Relaxed structures from a DFT study of the aqueous equilibrium [MoOF5]⁻ + H2O ⇌ [MoOF5(OH)]²⁻ + H⁺

They can include metastable forms and fragments. Learned potentials proposed many of the starting structures.

A dissolved species (5 F, 1 H, 1 Mo and 2 O atoms, charge -2, singlet), relaxed in B3LYP-D4 in a continuum of water:
9
pbc="F F F"
Mo -0.081 0.224 -0.18
F 0.273 2.116 -0.684
F 0.896 0.196 -1.899
F 0.319 -1.686 -0.655
F 1.792 0.311 0.583
F -0.671 1.382 1.307
O -1.585 0.208 -0.963
O -0.557 -0.915 1.377
H -0.387 -1.835 1.115

A dissolved species with 12 outer waters (5 F, 25 H, 1 Mo and 14 O atoms, charge -2, singlet), relaxed in B3LYP-D4 in a continuum of water:
45
pbc="F F F"
Mo -1.312 -0.233 -0.837
F -1.222 1.711 -0.102
F -1.443 0.593 -2.608
F -2.308 -0.484 0.903
F -3.21 0.255 -1.135
F -0.064 -0.878 0.553
O -1.562 -1.793 -1.403
O 0.542 0.098 -1.444
H 0.609 0.669 -2.246
O -0.197 3.662 -1.67
H 0.36 4.2 -1.087
H -0.59 2.979 -1.081
O 2.064 1.943 4.305
H 1.523 2.246 3.554
H 1.925 0.968 4.3
O -3.521 -2.896 1.216
H -3.012 -2.059 1.172
H -2.897 -3.579 0.928
O 1.412 -0.792 4.096
H 1.841 -1.056 3.249
H 0.51 -0.509 3.819
O 2.421 -1.456 1.558
H 2.734 -0.605 1.184
H 1.522 -1.507 1.179
O 0.135 -2.859 -4.223
H 0.759 -2.667 -3.483
H 0.702 -3.136 -4.957
O -0.945 0.414 3.203
H -0.384 1.113 2.802
H -1.383 0.003 2.432
O 1.156 1.997 -3.391
H 2.111 2.137 -3.306
H 0.744 2.683 -2.811
O 1.761 -2.258 -2.058
H 1.367 -1.39 -1.794
H 2.675 -2.051 -2.305
O 0.611 2.372 1.785
H 1.362 1.944 1.313
H -0.124 2.278 1.143
O 2.478 1.012 0.238
H 1.794 0.68 -0.401
H 3.12 1.504 -0.295
O -5.024 -1.848 -0.969
H -4.593 -2.333 -0.234
H -4.443 -1.071 -1.089

A dissolved species with 12 outer waters (5 F, 25 H, 1 Mo and 14 O atoms, charge -2, singlet), relaxed in B3LYP-D4 in a continuum of water:
45
pbc="F F F"
Mo -1.721 0.692 1.178
F -1.816 2.338 2.302
F -2.353 1.814 -0.339
F -2.31 -0.232 2.856
F -3.678 0.788 1.248
F -0.121 0.228 2.253
O -1.747 -0.769 0.302
O -0.121 1.446 0.294
H -0.294 1.904 -0.566
O 2.012 -0.122 -0.444
H 1.195 0.354 -0.155
H 2.666 0.103 0.26
O 3.562 0.575 1.768
H 3.09 -0.118 2.285
H 2.996 1.378 1.858
O -0.013 2.601 -2.234
H -0.523 2.004 -2.827
H 0.922 2.326 -2.371
O 1.772 2.715 1.797
H 2.072 3.464 1.261
H 1.059 2.286 1.26
O 1.804 -2.759 0.466
H 0.862 -3.035 0.488
H 1.807 -1.873 0.036
O 1.956 -1.43 2.921
H 1.159 -0.877 2.792
H 1.956 -2.006 2.122
O -1.399 0.712 -3.773
H -1.181 0.598 -4.71
H -1.059 -0.097 -3.313
O 2.563 1.557 -2.535
H 2.451 0.92 -1.784
H 3.284 2.144 -2.261
O -0.901 -3.416 0.759
H -1.322 -2.58 0.477
H -1.346 -4.113 0.255
O -3.865 0.944 -2.458
H -3.099 0.847 -3.062
H -3.445 1.241 -1.626
O -0.521 -1.371 -2.256
H -0.906 -1.175 -1.381
H -0.895 -2.233 -2.497
O -1.503 -2.782 3.474
H -1.282 -3.135 2.589
H -1.767 -1.857 3.293
